Relaxed structures from a DFT study of CH2NC adsorbed on Mo(111)

They can include metastable forms and reference structures, such as a clean host or a free molecule. Learned potentials proposed many of the starting structures, and made any amorphous part.

A slab (C2H2Mo84N), relaxed in rev-vdW-DF2 with the first 42 atoms held:
89
Lattice="11.7814 0 0 -5.8907 10.203 0 0 0 25" pbc="T T F"
Mo 9.257 0.486 6
Mo 1.683 1.943 6
Mo 5.891 3.401 6
Mo -1.683 4.859 6
Mo 2.525 6.316 6
Mo 6.732 7.774 6
Mo -0.841 9.231 6
Mo 6.732 0.972 6.909
Mo -0.841 2.429 6.909
Mo 3.366 3.887 6.909
Mo 7.574 5.344 6.909
Mo 0 6.802 6.909
Mo 4.208 8.26 6.909
Mo -3.366 9.717 6.909
Mo 0 0 7.818
Mo 4.208 1.458 7.818
Mo 8.415 2.915 7.818
Mo 0.842 4.373 7.818
Mo 5.049 5.83 7.818
Mo -2.525 7.288 7.818
Mo 1.683 8.745 7.818
Mo 9.257 0.486 8.727
Mo 1.683 1.943 8.727
Mo 5.891 3.401 8.727
Mo -1.683 4.859 8.727
Mo 2.525 6.316 8.727
Mo 6.732 7.774 8.727
Mo -0.841 9.231 8.727
Mo 6.732 0.972 9.636
Mo -0.841 2.429 9.636
Mo 3.366 3.887 9.636
Mo 7.574 5.344 9.636
Mo 0 6.802 9.636
Mo 4.208 8.26 9.636
Mo -3.366 9.717 9.636
Mo 0 0 10.545
Mo 4.208 1.458 10.545
Mo 8.415 2.915 10.545
Mo 0.842 4.373 10.545
Mo 5.049 5.83 10.545
Mo -2.525 7.288 10.545
Mo 1.683 8.745 10.545
Mo 9.253 0.487 11.461
Mo 1.68 1.947 11.451
Mo 5.888 3.4 11.463
Mo -1.675 4.861 11.468
Mo 2.525 6.314 11.467
Mo 6.741 7.775 11.461
Mo -0.844 9.231 11.472
Mo 6.726 0.966 12.403
Mo -0.845 2.423 12.388
Mo 3.376 3.885 12.38
Mo 7.576 5.34 12.396
Mo -0.007 6.799 12.408
Mo 4.203 8.257 12.394
Mo -3.36 9.71 12.374
Mo 4.194 1.452 13.28
Mo 8.411 2.913 13.289
Mo 0.856 4.356 13.313
Mo 5.052 5.84 13.283
Mo -2.529 7.298 13.304
Mo 1.671 8.747 13.299
Mo 5.896 10.186 13.287
Mo 1.697 1.911 14.21
Mo 9.24 0.478 14.259
Mo 5.893 3.367 14.268
Mo -1.679 4.862 14.287
Mo 2.486 6.327 14.274
Mo 6.723 7.781 14.271
Mo -0.854 9.261 14.306
Mo 6.725 0.962 15.042
Mo -0.879 2.398 15.019
Mo 3.451 3.968 15.039
Mo 7.565 5.338 15.012
Mo -0.02 6.806 15.039
Mo 4.185 8.266 15.018
Mo -3.411 9.671 15.106
Mo 8.414 2.92 15.748
Mo 11.736 0.012 15.776
Mo 4.096 1.464 15.835
Mo 0.872 4.276 15.766
Mo 5.074 5.865 15.752
Mo -2.517 7.229 15.767
Mo 1.675 8.752 15.754
C 2.263 2.662 16.299
C 1.857 0.469 17.219
N 2.561 1.727 17.246
H 0.762 0.691 17.519
H -3.67 10.019 18.026

A slab (C2H2Mo84N), relaxed in rev-vdW-DF2 with the first 42 atoms held:
89
Lattice="11.7814 0 0 -5.8907 10.203 0 0 0 25" pbc="T T F"
Mo 9.257 0.486 6
Mo 1.683 1.943 6
Mo 5.891 3.401 6
Mo -1.683 4.859 6
Mo 2.525 6.316 6
Mo 6.732 7.774 6
Mo -0.841 9.231 6
Mo 6.732 0.972 6.909
Mo -0.841 2.429 6.909
Mo 3.366 3.887 6.909
Mo 7.574 5.344 6.909
Mo 0 6.802 6.909
Mo 4.208 8.26 6.909
Mo -3.366 9.717 6.909
Mo 0 0 7.818
Mo 4.208 1.458 7.818
Mo 8.415 2.915 7.818
Mo 0.842 4.373 7.818
Mo 5.049 5.83 7.818
Mo -2.525 7.288 7.818
Mo 1.683 8.745 7.818
Mo 9.257 0.486 8.727
Mo 1.683 1.943 8.727
Mo 5.891 3.401 8.727
Mo -1.683 4.859 8.727
Mo 2.525 6.316 8.727
Mo 6.732 7.774 8.727
Mo -0.841 9.231 8.727
Mo 6.732 0.972 9.636
Mo -0.841 2.429 9.636
Mo 3.366 3.887 9.636
Mo 7.574 5.344 9.636
Mo 0 6.802 9.636
Mo 4.208 8.26 9.636
Mo -3.366 9.717 9.636
Mo 0 0 10.545
Mo 4.208 1.458 10.545
Mo 8.415 2.915 10.545
Mo 0.842 4.373 10.545
Mo 5.049 5.83 10.545
Mo -2.525 7.288 10.545
Mo 1.683 8.745 10.545
Mo 9.255 0.484 11.471
Mo 1.682 1.945 11.457
Mo 5.89 3.398 11.466
Mo -1.683 4.854 11.473
Mo 2.524 6.324 11.467
Mo 6.735 7.765 11.463
Mo -0.841 9.232 11.469
Mo 6.72 0.971 12.392
Mo -0.841 2.428 12.399
Mo 3.364 3.886 12.394
Mo 7.574 5.338 12.402
Mo -0.003 6.791 12.404
Mo 4.215 8.254 12.395
Mo -3.358 9.707 12.398
Mo 4.189 1.455 13.289
Mo 8.405 2.902 13.296
Mo 0.838 4.37 13.287
Mo 5.046 5.832 13.293
Mo -2.534 7.282 13.299
Mo 1.682 8.761 13.296
Mo -5.879 10.197 13.253
Mo 9.283 0.453 14.233
Mo 1.675 1.917 14.261
Mo 5.888 3.422 14.272
Mo -1.7 4.855 14.287
Mo 2.497 6.322 14.288
Mo 6.749 7.793 14.287
Mo -0.823 9.197 14.281
Mo 6.617 1.016 15.045
Mo -0.789 2.465 15.023
Mo 3.356 3.883 15.01
Mo 7.57 5.335 15.038
Mo -0.012 6.777 15.033
Mo 4.242 8.221 15.02
Mo -3.364 9.707 15.034
Mo 5.031 5.819 15.75
Mo 4.154 1.474 15.762
Mo 8.45 2.86 15.789
Mo 0.849 4.376 15.755
Mo -2.529 7.271 15.754
Mo 1.729 8.805 15.776
Mo 5.873 10.184 15.794
C 8.35 0.547 16.276
N 9.448 1.214 16.746
C 10.464 0.62 17.53
H -0.771 1.365 18.126
H 4.219 9.955 18.108

A slab (C2H2Mo84N), relaxed in rev-vdW-DF2 with the first 42 atoms held:
89
Lattice="11.7814 0 0 -5.8907 10.203 0 0 0 25" pbc="T T F"
Mo 9.257 0.486 6
Mo 1.683 1.943 6
Mo 5.891 3.401 6
Mo -1.683 4.859 6
Mo 2.525 6.316 6
Mo 6.732 7.774 6
Mo -0.841 9.231 6
Mo 6.732 0.972 6.909
Mo -0.841 2.429 6.909
Mo 3.366 3.887 6.909
Mo 7.574 5.344 6.909
Mo 0 6.802 6.909
Mo 4.208 8.26 6.909
Mo -3.366 9.717 6.909
Mo 0 0 7.818
Mo 4.208 1.458 7.818
Mo 8.415 2.915 7.818
Mo 0.842 4.373 7.818
Mo 5.049 5.83 7.818
Mo -2.525 7.288 7.818
Mo 1.683 8.745 7.818
Mo 9.257 0.486 8.727
Mo 1.683 1.943 8.727
Mo 5.891 3.401 8.727
Mo -1.683 4.859 8.727
Mo 2.525 6.316 8.727
Mo 6.732 7.774 8.727
Mo -0.841 9.231 8.727
Mo 6.732 0.972 9.636
Mo -0.841 2.429 9.636
Mo 3.366 3.887 9.636
Mo 7.574 5.344 9.636
Mo 0 6.802 9.636
Mo 4.208 8.26 9.636
Mo -3.366 9.717 9.636
Mo 0 0 10.545
Mo 4.208 1.458 10.545
Mo 8.415 2.915 10.545
Mo 0.842 4.373 10.545
Mo 5.049 5.83 10.545
Mo -2.525 7.288 10.545
Mo 1.683 8.745 10.545
Mo 9.246 0.486 11.462
Mo 1.68 1.944 11.469
Mo 5.887 3.404 11.463
Mo -1.676 4.857 11.466
Mo 2.524 6.313 11.467
Mo 6.736 7.773 11.457
Mo -0.844 9.237 11.475
Mo 6.73 0.966 12.403
Mo -0.849 2.419 12.392
Mo 3.374 3.887 12.393
Mo 7.574 5.342 12.394
Mo -0.007 6.803 12.405
Mo 4.196 8.253 12.397
Mo -3.364 9.712 12.4
Mo 4.199 1.468 13.296
Mo 8.409 2.912 13.291
Mo 0.852 4.356 13.296
Mo 5.05 5.841 13.286
Mo -2.531 7.287 13.287
Mo 1.678 8.747 13.301
Mo 5.876 10.188 13.251
Mo 1.637 1.931 14.229
Mo 9.256 0.46 14.286
Mo 5.907 3.39 14.269
Mo -1.675 4.872 14.286
Mo 2.475 6.309 14.277
Mo 6.703 7.792 14.262
Mo -0.84 9.238 14.299
Mo 6.717 0.968 15.041
Mo -0.902 2.413 15.016
Mo 3.457 3.955 15.047
Mo 7.57 5.348 15.011
Mo -0.023 6.813 15.035
Mo 4.191 8.254 15.033
Mo -3.365 9.648 15.03
Mo 11.757 0.017 15.794
Mo 4.14 1.449 15.788
Mo 8.403 2.925 15.751
Mo 0.859 4.285 15.777
Mo 5.08 5.861 15.761
Mo -2.535 7.271 15.755
Mo 1.668 8.745 15.754
C 2.189 2.671 16.26
N 2.196 1.38 16.722
C 1.173 0.822 17.528
H 0.622 1.578 18.108
H -4.351 10.178 18.126

A slab (C2H2Mo84N), relaxed in rev-vdW-DF2 with the first 42 atoms held:
89
Lattice="11.7814 0 0 -5.8907 10.203 0 0 0 25" pbc="T T F"
Mo 9.257 0.486 6
Mo 1.683 1.943 6
Mo 5.891 3.401 6
Mo -1.683 4.859 6
Mo 2.525 6.316 6
Mo 6.732 7.774 6
Mo -0.841 9.231 6
Mo 6.732 0.972 6.909
Mo -0.841 2.429 6.909
Mo 3.366 3.887 6.909
Mo 7.574 5.344 6.909
Mo 0 6.802 6.909
Mo 4.208 8.26 6.909
Mo -3.366 9.717 6.909
Mo 0 0 7.818
Mo 4.208 1.458 7.818
Mo 8.415 2.915 7.818
Mo 0.842 4.373 7.818
Mo 5.049 5.83 7.818
Mo -2.525 7.288 7.818
Mo 1.683 8.745 7.818
Mo 9.257 0.486 8.727
Mo 1.683 1.943 8.727
Mo 5.891 3.401 8.727
Mo -1.683 4.859 8.727
Mo 2.525 6.316 8.727
Mo 6.732 7.774 8.727
Mo -0.841 9.231 8.727
Mo 6.732 0.972 9.636
Mo -0.841 2.429 9.636
Mo 3.366 3.887 9.636
Mo 7.574 5.344 9.636
Mo 0 6.802 9.636
Mo 4.208 8.26 9.636
Mo -3.366 9.717 9.636
Mo 0 0 10.545
Mo 4.208 1.458 10.545
Mo 8.415 2.915 10.545
Mo 0.842 4.373 10.545
Mo 5.049 5.83 10.545
Mo -2.525 7.288 10.545
Mo 1.683 8.745 10.545
Mo 9.254 0.491 11.467
Mo 1.684 1.944 11.458
Mo 5.895 3.404 11.471
Mo -1.69 4.856 11.467
Mo 2.532 6.314 11.459
Mo 6.732 7.768 11.469
Mo -0.842 9.233 11.459
Mo 6.729 0.983 12.403
Mo -0.845 2.421 12.396
Mo 3.378 3.888 12.405
Mo 7.569 5.327 12.363
Mo -0.01 6.799 12.388
Mo 4.2 8.247 12.391
Mo -3.368 9.71 12.387
Mo 11.769 0.001 13.289
Mo 4.194 1.451 13.295
Mo 8.397 2.928 13.307
Mo 0.84 4.375 13.282
Mo 5.079 5.81 13.316
Mo -2.526 7.29 13.298
Mo 1.677 8.749 13.28
Mo 6.694 7.783 14.244
Mo 9.24 0.491 14.281
Mo 1.666 1.936 14.254
Mo -1.68 4.813 14.264
Mo 2.496 6.321 14.256
Mo -0.853 9.228 14.251
Mo 5.883 3.388 14.41
Mo 6.705 0.901 15.037
Mo -0.802 2.412 15.028
Mo 3.313 3.892 15.025
Mo -0.027 6.801 15.009
Mo 4.187 8.228 15.019
Mo -3.38 9.709 15.012
Mo 7.669 5.481 15.108
Mo 11.764 0.004 15.743
Mo 4.173 1.413 15.747
Mo 1.679 8.729 15.747
Mo 8.424 2.796 15.811
Mo 0.848 4.399 15.75
Mo 4.929 5.838 15.809
Mo -2.511 7.323 15.793
C 6.767 3.908 16.341
N 6.59 5.15 16.935
C 7.755 5.853 17.397
H 7.488 6.787 17.91
H 8.463 5.221 17.95

A slab (C2H2Mo84N), relaxed in rev-vdW-DF2 with the first 42 atoms held:
89
Lattice="11.7814 0 0 -5.8907 10.203 0 0 0 25" pbc="T T F"
Mo 9.257 0.486 6
Mo 1.683 1.943 6
Mo 5.891 3.401 6
Mo -1.683 4.859 6
Mo 2.525 6.316 6
Mo 6.732 7.774 6
Mo -0.841 9.231 6
Mo 6.732 0.972 6.909
Mo -0.841 2.429 6.909
Mo 3.366 3.887 6.909
Mo 7.574 5.344 6.909
Mo 0 6.802 6.909
Mo 4.208 8.26 6.909
Mo -3.366 9.717 6.909
Mo 0 0 7.818
Mo 4.208 1.458 7.818
Mo 8.415 2.915 7.818
Mo 0.842 4.373 7.818
Mo 5.049 5.83 7.818
Mo -2.525 7.288 7.818
Mo 1.683 8.745 7.818
Mo 9.257 0.486 8.727
Mo 1.683 1.943 8.727
Mo 5.891 3.401 8.727
Mo -1.683 4.859 8.727
Mo 2.525 6.316 8.727
Mo 6.732 7.774 8.727
Mo -0.841 9.231 8.727
Mo 6.732 0.972 9.636
Mo -0.841 2.429 9.636
Mo 3.366 3.887 9.636
Mo 7.574 5.344 9.636
Mo 0 6.802 9.636
Mo 4.208 8.26 9.636
Mo -3.366 9.717 9.636
Mo 0 0 10.545
Mo 4.208 1.458 10.545
Mo 8.415 2.915 10.545
Mo 0.842 4.373 10.545
Mo 5.049 5.83 10.545
Mo -2.525 7.288 10.545
Mo 1.683 8.745 10.545
Mo 9.254 0.489 11.471
Mo 1.679 1.943 11.456
Mo 5.893 3.395 11.468
Mo -1.685 4.851 11.465
Mo 2.524 6.325 11.461
Mo 6.732 7.772 11.462
Mo -0.836 9.235 11.471
Mo 6.738 0.96 12.364
Mo -0.861 2.421 12.405
Mo 3.366 3.884 12.384
Mo 7.581 5.337 12.393
Mo 0.004 6.8 12.393
Mo 4.205 8.267 12.404
Mo -3.36 9.715 12.39
Mo 0.007 0 13.296
Mo 4.192 1.461 13.3
Mo 8.396 2.877 13.318
Mo 0.842 4.37 13.28
Mo 5.046 5.839 13.288
Mo -2.535 7.284 13.283
Mo 1.682 8.768 13.302
Mo 1.675 1.944 14.245
Mo 5.903 3.434 14.244
Mo -1.677 4.869 14.269
Mo 2.528 6.325 14.265
Mo 6.743 7.776 14.266
Mo -0.828 9.197 14.274
Mo 9.252 0.471 14.416
Mo -0.812 2.466 15.025
Mo 3.369 3.883 15.002
Mo 7.587 5.329 15.028
Mo -0.015 6.769 15.016
Mo 4.259 8.223 15.036
Mo -3.36 9.718 15.014
Mo 6.544 1.02 15.111
Mo 0.849 4.374 15.748
Mo 5.024 5.831 15.749
Mo -2.542 7.278 15.74
Mo -5.851 10.197 15.748
Mo 4.144 1.487 15.795
Mo 8.481 2.98 15.806
Mo 1.738 8.648 15.809
C 8.217 0.344 16.351
N 7.59 1.428 16.944
C 6.238 1.268 17.399
H 6.063 0.334 17.949
H 5.872 2.169 17.909
